Relaxed surfaces of Pr3Ni4Ga4 (I-43m)

Miller indices refer to the conventional cell with roughly a = 7.5 Å. A slab's termination, or an adsorbate's site, needn't be the most stable one. Unless it was free, the lattice is the bulk crystal's, which may come from another functional.

A (211) slab with H added as an adsorbate (Ga12HNi12Pr9), relaxed in RPBE with the first 20 atoms held:
34
Lattice="6.5397 0 0 0 10.6793 0 0 0 24.8086" pbc="T T F"
Pr 2.369 0 6.663
Ga 5.418 0 7.155
Ga 3.002 3.195 7.672
Ga 3.002 7.484 7.672
Pr 6.507 2.751 8.057
Pr 6.507 7.928 8.057
Ni 1.93 5.34 8.155
Ni 3.872 1.287 8.818
Ni 3.872 9.392 8.818
Ga 1.772 0 9.613
Ni 5.937 0 9.613
Pr 4.36 5.34 9.613
Ga 0.863 5.34 10.256
Ga 5.222 2.113 10.833
Ga 5.222 8.566 10.833
Ni 3.834 0 11.099
Pr 2.18 2.67 11.154
Pr 2.18 8.01 11.154
Ni 6.014 4.052 11.952
Ni 6.014 6.627 11.952
Ni 1.573 5.34 12.647
Ga 3.929 5.34 12.623
Pr 6.467 0 12.729
Ga 3.088 0 13.236
Ga 1.001 3.401 14.053
Ni 5.958 5.34 14.088
Ga 1.001 7.279 14.053
Pr 4.427 2.851 14.49
Pr 4.427 7.829 14.49
Ni 1.658 1.241 14.779
Ni 1.658 9.439 14.779
Ni 3.892 0 15.416
H 5.118 5.34 15.418
Ga 6.265 0 15.774

A (211) slab with H added as an adsorbate (Ga12HNi12Pr9), relaxed in RPBE with the first 20 atoms held:
34
Lattice="6.5397 0 0 0 10.6793 0 0 0 24.8086" pbc="T T F"
Pr 2.369 0 6.663
Ga 5.418 0 7.155
Ga 3.002 3.195 7.672
Ga 3.002 7.484 7.672
Pr 6.507 2.751 8.057
Pr 6.507 7.928 8.057
Ni 1.93 5.34 8.155
Ni 3.872 1.287 8.818
Ni 3.872 9.392 8.818
Ga 1.772 0 9.613
Ni 5.937 0 9.613
Pr 4.36 5.34 9.613
Ga 0.863 5.34 10.256
Ga 5.222 2.113 10.833
Ga 5.222 8.566 10.833
Ni 3.834 0 11.099
Pr 2.18 2.67 11.154
Pr 2.18 8.01 11.154
Ni 6.014 4.052 11.952
Ni 6.014 6.627 11.952
Ni 1.615 5.362 12.616
Ga 3.963 5.334 12.71
Pr 6.497 10.651 12.718
Ga 3.093 10.648 13.248
Ni 6.064 5.351 14.034
Ga 1.015 3.416 14.056
Ga 1.007 7.317 14.085
Pr 4.426 2.705 14.376
Pr 4.422 7.893 14.471
Ni 1.654 1.252 14.72
Ni 1.724 9.428 14.952
Ni 3.94 10.538 15.443
Ga 6.29 10.659 15.748
H 3.024 9.228 16.035

A (211) slab with NH2 added as an adsorbate (Ga12H2NNi12Pr9), relaxed in RPBE with the first 20 atoms held:
36
Lattice="6.5397 0 0 0 10.6793 0 0 0 24.8086" pbc="T T F"
Pr 2.369 0 6.663
Ga 5.418 0 7.155
Ga 3.002 3.195 7.672
Ga 3.002 7.484 7.672
Pr 6.507 2.751 8.057
Pr 6.507 7.928 8.057
Ni 1.93 5.34 8.155
Ni 3.872 1.287 8.818
Ni 3.872 9.392 8.818
Ga 1.772 0 9.613
Ni 5.937 0 9.613
Pr 4.36 5.34 9.613
Ga 0.863 5.34 10.256
Ga 5.222 2.113 10.833
Ga 5.222 8.566 10.833
Ni 3.834 0 11.099
Pr 2.18 2.67 11.154
Pr 2.18 8.01 11.154
Ni 6.014 4.052 11.952
Ni 6.014 6.627 11.952
Ga 3.927 5.318 12.61
Pr 6.468 0.021 12.714
Ni 1.571 5.334 12.657
Ga 3.054 0.033 13.231
Ga 0.974 3.364 13.996
Ga 0.993 7.267 14.046
Ni 5.923 5.346 14.123
Pr 4.416 7.924 14.376
Pr 4.378 2.839 14.605
Ni 1.615 1.23 14.792
Ni 1.634 9.429 14.763
Ni 3.857 10.651 15.42
N 4.929 4.948 15.839
Ga 6.234 10.647 15.771
H 4.067 5.433 16.117
H 5.548 5.008 16.653

A (211) slab with NH2 added as an adsorbate (Ga12H2NNi12Pr9), relaxed in RPBE with the first 21 atoms held:
36
Lattice="6.5397 0 0 0 10.6793 0 0 0 24.8086" pbc="T T F"
Ga 6.256 0 6.546
Ni 3.878 0 6.87
Ni 1.652 1.234 7.523
Ni 1.652 9.445 7.523
Pr 4.411 2.745 7.898
Pr 4.411 7.935 7.898
Ga 0.993 3.393 8.219
Ga 0.993 7.287 8.219
Ni 6.019 5.34 8.257
Ga 3.102 0 9.066
Pr 0 0 9.613
Ni 1.577 5.34 9.613
Ga 3.952 5.34 9.613
Ni 6.014 4.052 10.356
Ni 6.014 6.627 10.356
Ni 3.834 0 11.209
Pr 2.18 2.67 11.154
Pr 2.18 8.01 11.154
Ga 5.222 2.113 11.476
Ga 5.222 8.566 11.476
Ga 0.863 5.34 12.053
Pr 4.361 5.454 12.613
Ni 6.003 0.001 12.665
Ga 1.818 10.663 12.727
Ni 3.878 9.269 13.412
Ni 3.879 1.183 13.543
Ni 1.983 5.313 14.106
Pr 0.013 7.845 14.257
Pr 0.048 2.708 14.38
Ga 3.251 3.266 14.403
Ga 2.988 7.46 14.697
Ga 5.351 10.497 15.073
Pr 2.307 10.633 15.749
N 1.036 1.944 16.588
H 1.57 2.703 17.026
H 0.297 1.693 17.256
